Relaxed structures: Pm-3m ScAl3(110) on Cmcm CaTi2O4(010)

5 cells of ScAl3(110) on 4 of CaTi2O4(010), with [1-12] along [10-1]; the film is strained by +5.0% and −0.3% in the plane and −0.8% along its normal. The learned potential PET-MAD placed the film on the substrate, for up to three pairs of terminations. DFT then relaxed up to 6 Å on each side of the interface, with the rest of the substrate held and the rest of the film rigid, and the same atoms of each slab alone.

The interface (60 Al, 24 Ca, 96 O, 20 Sc and 48 Ti atoms), relaxed in r2SCAN+rVV10:
248
Lattice="3.0701 10.0269 0 -12.2804 0 0 0 0 40.32" pbc="T T F"
O -7.679 5.865 7.403
O -4.609 5.865 7.403
O -1.539 5.865 7.403
O 1.532 5.865 7.403
O -7.679 9.173 7.402
O -4.608 9.173 7.402
O -1.538 9.173 7.402
O 1.532 9.173 7.402
Ca -9.214 7.519 7.997
Ca -6.143 7.519 7.997
Ca -3.073 7.519 7.997
Ca -0.003 7.519 7.997
Ti -10.747 0.53 8.478
Ti -7.677 0.53 8.478
Ti -4.607 0.53 8.478
Ti -1.537 0.53 8.478
Ti -10.747 4.482 8.482
Ti -7.677 4.482 8.482
Ti -4.607 4.482 8.482
Ti -1.537 4.482 8.482
O -10.743 2.507 8.761
O -7.673 2.507 8.761
O -4.603 2.507 8.761
O -1.533 2.507 8.761
O -9.213 0.091 9.619
O -6.143 0.091 9.619
O -3.073 0.091 9.619
O -0.003 0.091 9.619
O -9.213 4.923 9.619
O -6.143 4.923 9.619
O -3.073 4.923 9.619
O -0.003 4.923 9.619
O -7.677 7.52 10.042
O -4.607 7.52 10.042
O -1.537 7.52 10.042
O 1.533 7.52 10.042
Ca -9.209 2.506 10.664
Ca -6.139 2.506 10.664
Ca -3.069 2.506 10.664
Ca 0.001 2.506 10.664
Ti -7.673 9.33 10.749
Ti -4.603 9.33 10.749
Ti -1.533 9.33 10.749
Ti 1.537 9.33 10.749
Ti -7.675 5.71 10.75
Ti -4.605 5.71 10.75
Ti -1.535 5.71 10.75
Ti 1.535 5.71 10.75
O -10.746 1.068 11.785
O -7.676 1.068 11.785
O -4.606 1.068 11.785
O -1.536 1.068 11.785
O -10.746 3.945 11.783
O -7.676 3.945 11.783
O -4.606 3.945 11.783
O -1.536 3.945 11.783
O -9.21 6.101 12.148
O -6.14 6.101 12.148
O -3.07 6.101 12.148
O 0 6.101 12.148
O -9.21 8.94 12.149
O -6.14 8.94 12.149
O -3.07 8.94 12.149
O 0 8.94 12.149
Ti -9.21 0.642 13.177
Ti -6.14 0.642 13.177
Ti -3.07 0.642 13.177
Ti 0 0.642 13.177
Ti -9.21 4.371 13.177
Ti -6.14 4.371 13.177
Ti -3.07 4.371 13.177
Ti 0 4.371 13.177
Ca -7.675 7.52 13.206
Ca -4.605 7.52 13.206
Ca -1.535 7.52 13.206
Ca 1.535 7.52 13.206
O -9.21 2.507 13.783
O -6.14 2.507 13.783
O -3.07 2.507 13.783
O 0 2.507 13.783
O -10.745 0 14.377
O -7.675 0 14.377
O -4.605 0 14.377
O -1.535 0 14.377
O -7.675 5.013 14.377
O -4.605 5.013 14.377
O -1.535 5.013 14.377
O 1.535 5.013 14.377
O -9.21 7.52 14.971
O -6.14 7.52 14.971
O -3.07 7.52 14.971
O 0 7.52 14.971
Ca -10.745 2.507 15.548
Ca -7.675 2.507 15.548
Ca -4.605 2.507 15.548
Ca -1.535 2.507 15.548
Ti -9.21 5.656 15.577
Ti -6.14 5.656 15.577
Ti -3.07 5.656 15.577
Ti 0 5.656 15.577
Ti -9.21 9.384 15.577
Ti -6.14 9.384 15.577
Ti -3.07 9.384 15.577
Ti 0 9.384 15.577
O -9.205 3.932 16.631
O -3.106 3.936 16.632
O 0.028 3.932 16.631
O -9.224 1.078 16.655
O -6.138 1.08 16.653
O -3.066 1.08 16.653
O -0.008 1.073 16.667
O -6.127 3.931 16.653
O -4.613 6.069 16.941
O -1.542 6.064 16.934
O 1.547 6.072 16.937
O -1.534 8.982 16.947
O 1.53 8.983 16.948
O -7.67 6.057 16.955
O -7.658 8.979 16.978
O -4.629 8.979 16.975
Ca 0.004 7.518 17.924
Ti -10.752 0.64 18.046
Ti -4.584 0.65 18.027
Ti -7.692 0.668 18.009
Ti -10.705 4.378 17.998
Ti -7.66 4.366 18.05
Ti -1.554 4.354 17.966
Ca -9.182 7.534 18.019
Ca -3.103 7.518 17.964
Ti -1.56 0.632 18.057
Ti -4.653 4.389 18.053
Ca -6.146 7.469 18.081
O -10.717 2.519 18.614
O -7.678 2.508 18.645
O -1.565 2.502 18.643
O -4.589 2.51 18.661
O 0.081 5.014 19.179
O -6.075 5.126 19.181
O -3.181 5.088 19.183
O -9.213 5.157 19.175
O 3.001 9.927 19.216
O -3.024 9.975 19.207
O -9.262 0.062 19.317
O 0.013 10 19.256
O -1.537 7.503 19.576
O 1.495 7.539 19.582
O -7.672 7.545 19.748
O -4.567 7.54 19.731
Ti -1.561 5.667 20.194
Ca 0.014 2.785 20.32
Ca -6.095 2.45 20.436
Ti -1.53 9.183 20.417
Ti -4.604 9.348 20.393
Ca -3.078 2.566 20.541
Ti -7.739 5.615 20.476
Ti 1.615 5.84 20.512
Ca -9.257 2.281 20.575
Ti 1.522 9.148 20.57
Ti -7.793 9.3 20.585
Ti -4.434 5.958 20.826
O -7.689 3.883 21.247
O -10.67 4.053 21.314
O -1.563 4.091 21.259
O -7.487 0.954 21.4
O -11.101 1.071 21.356
O -4.66 4.082 21.362
O -4.556 0.808 21.596
O -1.811 0.888 21.608
Al 0.299 7.343 22.475
Al -3.212 0.32 22.775
Sc -0.174 0.994 22.831
Al -6.048 8.338 22.765
Sc -3.203 9.962 22.77
Sc -8.962 7.332 22.905
Al 1.437 4.725 22.966
Sc -1.768 5.198 22.961
Al -4.67 4.296 23.137
Sc -7.553 3.464 23.193
Al -3.977 6.894 23.954
Al -6.612 6.007 24.209
Al -2.74 2.804 24.425
Al -1.422 7.905 24.373
Al -8.312 0.871 24.529
Al -5.526 1.971 24.533
Al 1.612 8.892 24.47
Al -0.215 3.62 24.613
Al -7.853 9.648 24.583
Al -9.115 5.03 24.771
Sc 0.782 6.354 25.701
Sc -3.506 0.348 25.797
Sc -10.264 2.371 25.832
Al -3.195 9.445 25.807
Al -0.696 1.253 25.851
Sc -4.761 4.423 25.903
Al -1.994 5.354 25.859
Al -8.699 7.426 25.892
Sc -5.855 8.309 25.872
Al -7.48 3.309 26.002
Al -2.71 2.859 27.248
Al -1.194 7.85 27.245
Al -8.253 0.855 27.304
Al -5.477 1.845 27.317
Al 0.025 3.861 27.31
Al -6.754 5.87 27.268
Al -3.919 6.869 27.286
Al 1.554 8.845 27.281
Al -7.93 9.852 27.321
Al -9.53 4.859 27.371
Al -3.495 0.345 28.741
Al -10.249 2.351 28.741
Al -4.723 4.356 28.741
Al 0.803 6.361 28.741
Al -5.951 8.367 28.741
Sc -0.734 1.345 28.759
Sc -7.488 3.35 28.759
Sc -1.962 5.355 28.759
Sc -8.716 7.361 28.759
Sc -3.19 9.366 28.759
Al -8.25 0.839 30.185
Al -5.499 1.849 30.185
Al -2.724 2.845 30.185
Al 0.027 3.854 30.185
Al -9.478 4.85 30.185
Al -6.727 5.86 30.185
Al -3.952 6.855 30.185
Al -1.201 7.865 30.185
Al 1.574 8.861 30.185
Al -7.955 9.87 30.185
Sc -3.502 0.341 31.585
Sc -10.256 2.346 31.585
Sc -4.73 4.352 31.585
Sc 0.796 6.357 31.585
Sc -5.958 8.362 31.585
Al -0.736 1.345 31.825
Al -7.49 3.351 31.825
Al -1.964 5.356 31.825
Al -8.718 7.361 31.825
Al -3.192 9.367 31.825
Al -8.194 0.868 32.958
Al -5.564 1.824 32.955
Al -2.668 2.873 32.958
Al -0.038 3.829 32.955
Al -9.422 4.879 32.958
Al -6.792 5.835 32.955
Al -3.896 6.884 32.958
Al -1.266 7.84 32.955
Al 1.63 8.889 32.958
Al -8.02 9.845 32.955

The strained slab of Pm-3m ScAl3(110) alone (60 Al and 20 Sc atoms), relaxed in r2SCAN+rVV10:
80
Lattice="3.0701 10.0269 0 -12.2804 0 0 0 0 23.04" pbc="T T F"
Al -3.501 0.362 6.545
Sc -0.738 1.363 6.546
Al -10.255 2.367 6.546
Sc -7.492 3.368 6.546
Al -4.729 4.373 6.546
Sc -1.966 5.373 6.546
Al 0.797 6.378 6.546
Sc -8.72 7.379 6.546
Al -5.957 8.384 6.545
Sc -3.194 9.385 6.546
Al -8.261 0.86 7.917
Al -5.496 1.866 7.918
Al -2.734 2.865 7.917
Al 0.03 3.872 7.918
Al -9.489 4.871 7.917
Al -6.724 5.877 7.917
Al -3.962 6.876 7.917
Al -1.198 7.882 7.917
Al 1.564 8.882 7.917
Al -7.952 9.888 7.917
Al -0.737 1.364 9.414
Al -7.491 3.369 9.414
Al -1.965 5.375 9.414
Al -8.72 7.38 9.414
Al -3.193 9.385 9.414
Sc -3.5 0.361 9.451
Sc -10.255 2.366 9.451
Sc -4.729 4.371 9.451
Sc 0.798 6.377 9.451
Sc -5.957 8.382 9.451
Al -8.243 0.867 10.816
Al -5.511 1.858 10.816
Al -2.717 2.873 10.816
Al 0.015 3.864 10.816
Al -9.471 4.878 10.816
Al -6.739 5.869 10.816
Al -3.945 6.884 10.816
Al -1.213 7.875 10.816
Al 1.581 8.889 10.816
Al -7.967 9.88 10.816
Al -3.498 0.362 12.278
Sc -0.737 1.362 12.296
Al -10.252 2.368 12.278
Sc -7.491 3.367 12.296
Al -4.726 4.373 12.278
Sc -1.965 5.373 12.296
Al 0.8 6.379 12.278
Sc -8.719 7.378 12.296
Al -5.954 8.384 12.278
Sc -3.193 9.383 12.296
Al -8.253 0.856 13.722
Al -5.502 1.866 13.722
Al -2.727 2.862 13.722
Al 0.024 3.872 13.722
Al -9.481 4.867 13.722
Al -6.73 5.877 13.722
Al -3.955 6.872 13.722
Al -1.204 7.882 13.722
Al 1.571 8.878 13.722
Al -7.958 9.888 13.722
Sc -3.505 0.358 15.123
Sc -10.259 2.363 15.123
Sc -4.733 4.369 15.123
Sc 0.793 6.374 15.123
Sc -5.961 8.38 15.123
Al -0.74 1.363 15.362
Al -7.494 3.368 15.362
Al -1.968 5.373 15.362
Al -8.722 7.379 15.362
Al -3.196 9.384 15.362
Al -8.198 0.885 16.495
Al -5.567 1.841 16.492
Al -2.672 2.89 16.495
Al -0.041 3.846 16.492
Al -9.426 4.896 16.495
Al -6.795 5.852 16.492
Al -3.9 6.901 16.495
Al -1.269 7.857 16.492
Al 1.626 8.907 16.495
Al -8.023 9.863 16.492

The interface (60 Al, 24 Ca, 96 O, 20 Sc and 48 Ti atoms), relaxed in r2SCAN+rVV10:
248
Lattice="3.0701 10.0269 0 -12.2804 0 0 0 0 40.32" pbc="T T F"
O -10.748 4.915 7.388
O -7.678 4.915 7.388
O -4.608 4.915 7.388
O -1.538 4.915 7.388
O -9.21 7.473 7.95
O -6.14 7.473 7.95
O -3.07 7.473 7.95
O 0 7.473 7.95
Ti -9.219 5.617 8.249
Ti -6.149 5.617 8.249
Ti -3.079 5.617 8.249
Ti -0.009 5.617 8.249
Ca -10.742 2.568 8.285
Ca -7.672 2.568 8.285
Ca -4.602 2.568 8.285
Ca -1.532 2.568 8.285
Ti -9.207 9.24 8.362
Ti -6.137 9.24 8.362
Ti -3.066 9.24 8.362
Ti 0.004 9.24 8.362
O -9.213 1.106 9.352
O -6.143 1.106 9.352
O -3.073 1.106 9.352
O -0.003 1.106 9.352
O -9.21 3.901 9.399
O -6.14 3.901 9.399
O -3.07 3.901 9.399
O 0 3.901 9.399
O -7.672 6.036 9.762
O -4.601 6.036 9.762
O -1.531 6.036 9.762
O 1.539 6.036 9.762
O -7.684 8.966 9.788
O -4.614 8.966 9.788
O -1.543 8.966 9.788
O 1.527 8.966 9.788
Ti -10.747 0.662 10.723
Ti -7.677 0.662 10.723
Ti -4.607 0.662 10.723
Ti -1.537 0.662 10.723
Ti -10.743 4.366 10.771
Ti -7.673 4.366 10.771
Ti -4.603 4.366 10.771
Ti -1.533 4.366 10.771
Ca -9.21 7.468 10.804
Ca -6.14 7.468 10.804
Ca -3.07 7.468 10.804
Ca 0 7.468 10.804
O -10.747 2.511 11.404
O -7.677 2.511 11.404
O -4.607 2.511 11.404
O -1.537 2.511 11.404
O -9.212 0.041 11.978
O -6.142 0.041 11.978
O -3.071 0.041 11.978
O -0.001 0.041 11.978
O -9.209 5.01 11.989
O -6.139 5.01 11.989
O -3.069 5.01 11.989
O 0.001 5.01 11.989
O -7.677 7.519 12.576
O -4.607 7.519 12.576
O -1.537 7.519 12.576
O 1.533 7.519 12.576
Ca -9.21 2.507 13.146
Ca -6.14 2.507 13.146
Ca -3.07 2.507 13.146
Ca 0 2.507 13.146
Ti -7.675 5.656 13.175
Ti -4.605 5.656 13.175
Ti -1.535 5.656 13.175
Ti 1.535 5.656 13.175
Ti -7.675 9.384 13.175
Ti -4.605 9.384 13.175
Ti -1.535 9.384 13.175
Ti 1.535 9.384 13.175
O -10.745 1.071 14.236
O -7.675 1.071 14.236
O -4.605 1.071 14.236
O -1.535 1.071 14.236
O -10.745 3.942 14.236
O -7.675 3.942 14.236
O -4.605 3.942 14.236
O -1.535 3.942 14.236
O -9.21 6.085 14.563
O -6.14 6.085 14.563
O -3.07 6.085 14.563
O 0 6.085 14.563
O -9.21 8.955 14.563
O -6.14 8.955 14.563
O -3.07 8.955 14.563
O 0 8.955 14.563
Ti -9.21 0.642 15.624
Ti -6.14 0.642 15.624
Ti -3.07 0.642 15.624
Ti 0 0.642 15.624
Ti -9.21 4.371 15.624
Ti -6.14 4.371 15.624
Ti -3.07 4.371 15.624
Ti 0 4.371 15.624
Ca -7.675 7.52 15.653
Ca -4.605 7.52 15.653
Ca -1.535 7.52 15.653
Ca 1.535 7.52 15.653
O -9.205 2.52 16.217
O -6.148 2.515 16.225
O -3.073 2.508 16.23
O -0.011 2.512 16.218
O -7.676 9.967 16.748
O -4.573 9.971 16.749
O -7.691 5.038 16.82
O -4.619 5.047 16.811
O -1.535 5.029 16.823
O 1.528 5.028 16.826
O -1.527 9.996 16.786
O 1.514 9.996 16.786
O -9.229 7.51 17.403
O -6.127 7.511 17.398
O -3.064 7.507 17.405
O -0.004 7.504 17.409
Ti -6.104 9.404 17.928
Ca -1.541 2.518 18.039
Ca -10.748 2.606 17.957
Ca -7.686 2.606 18.025
Ca -4.63 2.551 18.002
Ti -9.217 9.396 17.965
Ti -3.039 9.369 18.007
Ti -0.013 9.351 18.028
Ti -9.233 5.647 18.093
Ti -6.171 5.636 18.063
Ti -3.075 5.631 18.051
Ti -0.013 5.637 18.086
O -9.181 1.112 18.947
O -6.173 1.09 19.034
O -3.099 1.057 19.041
O 0.07 1.076 18.955
O -9.234 3.976 19.144
O -6.209 3.993 19.088
O -3.151 3.961 19.062
O 0.028 3.965 19.105
O -7.644 8.956 19.242
O -4.545 8.984 19.312
O -4.626 6.107 19.447
O -1.553 6.086 19.44
O 1.527 6.115 19.448
O -7.705 6.151 19.42
O -1.52 8.945 19.372
O 1.503 8.964 19.375
Ti -10.603 0.601 20.307
Ca -6.103 7.664 20.308
Ti -4.581 0.715 20.434
Ca -9.193 7.678 20.445
Ti -7.567 0.619 20.484
Ti -1.537 0.658 20.469
Ti -1.609 4.287 20.493
Ti -4.71 4.408 20.532
Ca -3.073 7.513 20.464
Ca 0.016 7.511 20.543
Ti -10.777 4.424 20.599
O -1.493 2.448 20.744
Ti -7.801 4.573 20.672
O -4.799 2.5 20.94
O -10.599 2.323 21.266
O -7.736 2.479 21.286
O -9.03 9.973 21.271
O -6.081 9.96 21.269
O -3.024 9.876 21.435
O -0.073 9.867 21.599
Al -9.209 2.875 22.397
Sc -6.025 2.903 22.671
Al -9.821 5.692 22.813
Sc -11.749 1.207 22.91
Al -3.177 4.482 22.856
Sc -1.819 9.299 23.04
Al -2.184 0.236 23.139
Sc -0.403 5.216 23.06
Sc -7.242 6.873 23.187
Al -4.614 7.838 23.172
Al -1.361 2.722 24.35
Al -9.283 8.559 24.315
Al -7.971 4.493 24.414
Al -2.486 6.71 24.418
Al 0.243 7.66 24.385
Al -6.59 9.53 24.359
Al -6.861 0.581 24.535
Al -4.138 1.625 24.512
Al -10.906 3.594 24.477
Al -5.266 5.474 24.453
Al -11.623 1.063 25.833
Sc -8.884 2.062 25.764
Al -6.082 3.061 25.826
Sc -10.041 6.082 25.813
Sc -2.076 0.103 25.877
Sc -3.285 4.125 25.881
Al -0.531 5.146 25.889
Al -7.312 7.104 25.93
Sc -4.555 8.094 25.932
Al -1.785 9.143 25.912
Al -6.854 0.61 27.3
Al -4.102 1.588 27.296
Al -1.296 2.612 27.262
Al -10.825 3.594 27.292
Al -8.073 4.579 27.279
Al -5.314 5.577 27.289
Al -2.528 6.623 27.291
Al 0.225 7.614 27.279
Al -9.296 8.603 27.271
Al -6.572 9.611 27.267
Al -2.086 0.089 28.735
Al -8.84 2.094 28.735
Al -3.314 4.1 28.735
Al -10.068 6.105 28.735
Al -4.542 8.111 28.735
Sc -11.605 1.088 28.753
Sc -6.079 3.094 28.753
Sc -0.553 5.099 28.753
Sc -7.307 7.105 28.753
Sc -1.781 9.11 28.753
Al -6.841 0.583 30.179
Al -4.09 1.593 30.178
Al -1.315 2.588 30.179
Al -10.844 3.598 30.178
Al -8.069 4.594 30.179
Al -5.318 5.604 30.178
Al -2.543 6.599 30.179
Al 0.208 7.609 30.178
Al -9.297 8.604 30.179
Al -6.546 9.614 30.178
Sc -2.093 0.085 31.579
Sc -8.847 2.09 31.579
Sc -3.321 4.095 31.579
Sc -10.075 6.101 31.579
Sc -4.549 8.106 31.579
Al -11.608 1.089 31.819
Al -6.082 3.095 31.819
Al -0.555 5.1 31.819
Al -7.31 7.105 31.819
Al -1.783 9.111 31.819
Al -4.155 1.568 32.948
Al -10.909 3.573 32.948
Al -5.383 5.579 32.948
Al 0.143 7.584 32.948
Al -6.611 9.589 32.948
Al -6.786 0.612 32.952
Al -1.259 2.617 32.952
Al -8.014 4.622 32.952
Al -2.488 6.628 32.952
Al -9.242 8.633 32.952

The interface (60 Al, 24 Ca, 96 O, 20 Sc and 48 Ti atoms), relaxed in r2SCAN+rVV10:
248
Lattice="3.0701 10.0269 0 -12.2804 0 0 0 0 38.4" pbc="T T F"
O -7.679 5.865 6.541
O -4.609 5.865 6.541
O -1.539 5.865 6.541
O 1.532 5.865 6.541
O -7.679 9.173 6.54
O -4.608 9.173 6.54
O -1.538 9.173 6.54
O 1.532 9.173 6.54
Ca -9.214 7.519 7.135
Ca -6.143 7.519 7.135
Ca -3.073 7.519 7.135
Ca -0.003 7.519 7.135
Ti -10.747 0.53 7.616
Ti -7.677 0.53 7.616
Ti -4.607 0.53 7.616
Ti -1.537 0.53 7.616
Ti -10.747 4.482 7.62
Ti -7.677 4.482 7.62
Ti -4.607 4.482 7.62
Ti -1.537 4.482 7.62
O -10.743 2.507 7.899
O -7.673 2.507 7.899
O -4.603 2.507 7.899
O -1.533 2.507 7.899
O -9.213 0.091 8.757
O -6.143 0.091 8.757
O -3.073 0.091 8.757
O -0.003 0.091 8.757
O -9.213 4.923 8.757
O -6.143 4.923 8.757
O -3.073 4.923 8.757
O -0.003 4.923 8.757
O -7.677 7.52 9.18
O -4.607 7.52 9.18
O -1.537 7.52 9.18
O 1.533 7.52 9.18
Ca -9.209 2.506 9.802
Ca -6.139 2.506 9.802
Ca -3.069 2.506 9.802
Ca 0.001 2.506 9.802
Ti -7.675 5.71 9.888
Ti -4.605 5.71 9.888
Ti -1.535 5.71 9.888
Ti 1.535 5.71 9.888
Ti -7.673 9.33 9.887
Ti -4.603 9.33 9.887
Ti -1.533 9.33 9.887
Ti 1.537 9.33 9.887
O -10.746 1.068 10.923
O -7.676 1.068 10.923
O -4.606 1.068 10.923
O -1.536 1.068 10.923
O -10.746 3.945 10.921
O -7.676 3.945 10.921
O -4.606 3.945 10.921
O -1.536 3.945 10.921
O -9.21 6.101 11.286
O -6.14 6.101 11.286
O -3.07 6.101 11.286
O 0 6.101 11.286
O -9.21 8.94 11.287
O -6.14 8.94 11.287
O -3.07 8.94 11.287
O 0 8.94 11.287
Ti -9.21 0.642 12.315
Ti -6.14 0.642 12.315
Ti -3.07 0.642 12.315
Ti 0 0.642 12.315
Ti -9.21 4.371 12.315
Ti -6.14 4.371 12.315
Ti -3.07 4.371 12.315
Ti 0 4.371 12.315
Ca -7.675 7.52 12.344
Ca -4.605 7.52 12.344
Ca -1.535 7.52 12.344
Ca 1.535 7.52 12.344
O -9.21 2.507 12.921
O -6.14 2.507 12.921
O -3.07 2.507 12.921
O 0 2.507 12.921
O -10.745 0 13.515
O -7.675 0 13.515
O -4.605 0 13.515
O -1.535 0 13.515
O -7.675 5.013 13.515
O -4.605 5.013 13.515
O -1.535 5.013 13.515
O 1.535 5.013 13.515
O -9.21 7.52 14.109
O -6.14 7.52 14.109
O -3.07 7.52 14.109
O 0 7.52 14.109
Ca -10.745 2.507 14.686
Ca -7.675 2.507 14.686
Ca -4.605 2.507 14.686
Ca -1.535 2.507 14.686
Ti -9.21 5.656 14.715
Ti -6.14 5.656 14.715
Ti -3.07 5.656 14.715
Ti 0 5.656 14.715
Ti -9.21 9.384 14.715
Ti -6.14 9.384 14.715
Ti -3.07 9.384 14.715
Ti 0 9.384 14.715
O -9.234 1.076 15.753
O -6.138 1.064 15.771
O -3.059 1.075 15.761
O -0.016 1.06 15.779
O -6.156 3.947 15.778
O -3.048 3.942 15.764
O 0.013 3.95 15.774
O -9.207 3.958 15.783
O -7.681 6.076 16.088
O -4.588 6.071 16.099
O -1.532 6.083 16.1
O 1.533 6.083 16.088
O -7.673 8.96 16.099
O -4.63 8.959 16.097
O -1.523 8.972 16.087
O 1.535 8.968 16.09
Ti -10.764 0.63 17.13
Ti -7.691 0.636 17.108
Ti -4.604 4.365 17.119
Ti -1.519 4.384 17.126
Ti -4.575 0.627 17.16
Ti -1.611 0.608 17.177
Ti -10.721 4.41 17.158
Ti -7.651 4.416 17.189
Ca -9.207 7.528 17.239
Ca -6.173 7.484 17.193
Ca -3.053 7.548 17.17
Ca 0.022 7.522 17.212
O -10.74 2.514 17.653
O -7.657 2.512 17.676
O -4.59 2.51 17.718
O -1.571 2.516 17.676
O -9.21 5.135 18.303
O -6.198 5.142 18.318
O 0.07 5.068 18.347
O -3.057 9.905 18.318
O 0.043 9.86 18.318
O 3.022 10.002 18.326
O -9.322 0.004 18.369
O -2.974 5.028 18.382
O -4.603 7.508 18.858
O -1.544 7.52 18.885
O 1.54 7.514 18.868
O -7.656 7.57 18.925
Ca -9.189 2.362 19.409
Ca -0.027 2.522 19.389
Ti -4.514 5.666 19.444
Ca -6.144 2.482 19.536
Ti -4.766 9.345 19.465
Ti -1.499 9.333 19.525
Ca -3.038 2.715 19.572
Ti -1.372 5.704 19.737
Ti 1.613 5.734 19.828
Ti -7.75 5.863 19.85
Ti -7.845 9.412 19.817
Ti 1.592 9.16 19.936
O -4.455 1.079 20.263
O -1.574 1.085 20.307
O -7.809 3.946 20.269
O -4.736 4.027 20.342
O -7.578 0.944 20.357
O -10.697 3.834 20.407
O -10.848 1.174 20.585
O -1.334 4.043 20.584
Al -9.235 7.658 21.704
Al -10.728 2.671 21.828
Al 0.212 7.038 21.75
Al -6.959 0.176 21.916
Al -2.978 6.136 21.875
Al -6.33 8.692 21.907
Al -4.324 0.96 22.04
Al -1.561 1.526 22.039
Al -8.002 3.801 22.046
Al -5.326 4.602 21.963
Sc -0.726 4.326 22.662
Sc -11.624 0.233 23.178
Al -10.119 5.32 23.156
Sc -1.899 8.445 23.244
Al 0.922 9.27 23.163
Al -8.886 1.407 23.318
Al -3.383 3.235 23.284
Sc -7.278 6.263 23.309
Al -4.602 7.403 23.393
Sc -6.143 2.362 23.647
Al -10.943 2.89 24.645
Al 0.149 6.789 24.597
Al -9.379 7.793 24.62
Al -2.572 5.805 24.651
Al -6.597 8.85 24.74
Al -4.115 0.784 24.811
Al -1.302 1.849 24.762
Al -8.161 3.884 24.834
Al -5.302 4.878 24.798
Al -3.872 9.829 24.793
Al -0.607 4.342 26.047
Al -11.653 0.321 26.127
Al -1.812 8.295 26.142
Sc -8.906 1.358 26.187
Sc -3.369 3.312 26.188
Sc -10.135 5.366 26.18
Al -7.368 6.379 26.169
Sc -4.591 7.343 26.229
Sc 0.947 9.314 26.151
Al -6.131 2.328 26.304
Al -4.13 0.827 27.641
Al -1.379 1.825 27.642
Al -10.885 2.832 27.641
Al -8.133 3.83 27.642
Al -5.358 4.838 27.641
Al -2.607 5.836 27.642
Al 0.168 6.843 27.641
Al -9.361 7.841 27.642
Al -6.587 8.848 27.641
Al -3.835 9.847 27.642
Sc -11.66 0.322 29.012
Sc -6.134 2.328 29.012
Sc -0.608 4.333 29.012
Sc -7.362 6.339 29.012
Sc -1.836 8.344 29.012
Al -8.895 1.331 29.073
Al -3.369 3.337 29.073
Al -10.123 5.342 29.073
Al -4.596 7.347 29.073
Al 0.93 9.353 29.073
Al -4.152 0.833 30.562
Al -1.355 1.824 30.563
Al -10.906 2.839 30.562
Al -8.11 3.829 30.563
Al -5.38 4.844 30.562
Al -2.583 5.835 30.563
Al 0.146 6.849 30.562
Al -9.338 7.84 30.563
Al -6.608 8.855 30.562
Al -3.811 9.845 30.563
Al -11.655 0.329 31.916
Sc -8.897 1.329 31.93
Al -6.129 2.334 31.916
Sc -3.37 3.334 31.93
Al -0.603 4.34 31.916
Sc -10.125 5.339 31.93
Al -7.357 6.345 31.916
Sc -4.598 7.345 31.93
Al -1.831 8.35 31.916
Sc 0.928 9.35 31.93

The strained slab of Pm-3m ScAl3(110) alone (60 Al and 20 Sc atoms), relaxed in r2SCAN+rVV10:
80
Lattice="3.0701 10.0269 0 -12.2804 0 0 0 0 23.04" pbc="T T F"
Al -4.076 0.871 6.544
Al -1.417 1.828 6.544
Al -10.83 2.877 6.544
Al -8.17 3.834 6.544
Al -5.304 4.882 6.544
Al -2.644 5.838 6.544
Al 0.223 6.887 6.544
Al -9.399 7.844 6.544
Al -6.532 8.893 6.544
Al -3.872 9.849 6.544
Al -8.886 1.35 7.664
Al -3.36 3.355 7.665
Al -10.114 5.36 7.665
Al -4.588 7.366 7.665
Al 0.938 9.371 7.665
Sc -11.649 0.346 7.904
Sc -6.123 2.351 7.904
Sc -0.597 4.357 7.904
Sc -7.351 6.363 7.904
Sc -1.825 8.367 7.904
Al -4.118 0.852 9.317
Al -1.372 1.847 9.317
Al -10.872 2.857 9.317
Al -8.126 3.852 9.317
Al -5.346 4.862 9.317
Al -2.6 5.857 9.317
Al 0.18 6.868 9.317
Al -9.354 7.863 9.317
Al -6.574 8.873 9.317
Al -3.828 9.868 9.317
Al -11.648 0.347 10.737
Sc -8.884 1.35 10.744
Al -6.121 2.352 10.738
Sc -3.358 3.355 10.744
Al -0.595 4.357 10.737
Sc -10.112 5.36 10.744
Al -7.349 6.363 10.738
Sc -4.586 7.365 10.744
Al -1.823 8.368 10.737
Sc 0.94 9.371 10.744
Al -4.12 0.85 12.206
Al -1.368 1.848 12.207
Al -10.874 2.855 12.206
Al -8.122 3.853 12.207
Al -5.348 4.861 12.206
Al -2.596 5.859 12.207
Al 0.178 6.866 12.206
Al -9.35 7.864 12.207
Al -6.576 8.871 12.206
Al -3.824 9.869 12.207
Sc -11.649 0.345 13.577
Al -8.884 1.354 13.638
Sc -6.123 2.351 13.577
Al -3.358 3.36 13.638
Sc -0.597 4.356 13.577
Al -10.112 5.365 13.638
Sc -7.351 6.361 13.577
Al -4.586 7.37 13.638
Sc -1.825 8.367 13.577
Al 0.94 9.376 13.638
Al -4.141 0.856 15.128
Al -1.345 1.847 15.128
Al -10.896 2.862 15.128
Al -8.099 3.852 15.128
Al -5.369 4.867 15.128
Al -2.573 5.857 15.128
Al 0.157 6.872 15.128
Al -9.327 7.863 15.128
Al -6.597 8.878 15.128
Al -3.801 9.868 15.128
Al -11.645 0.352 16.481
Sc -8.886 1.351 16.495
Al -6.119 2.357 16.481
Sc -3.36 3.357 16.495
Al -0.592 4.362 16.481
Sc -10.114 5.362 16.495
Al -7.346 6.368 16.481
Sc -4.588 7.368 16.495
Al -1.82 8.373 16.481
Sc 0.938 9.373 16.495
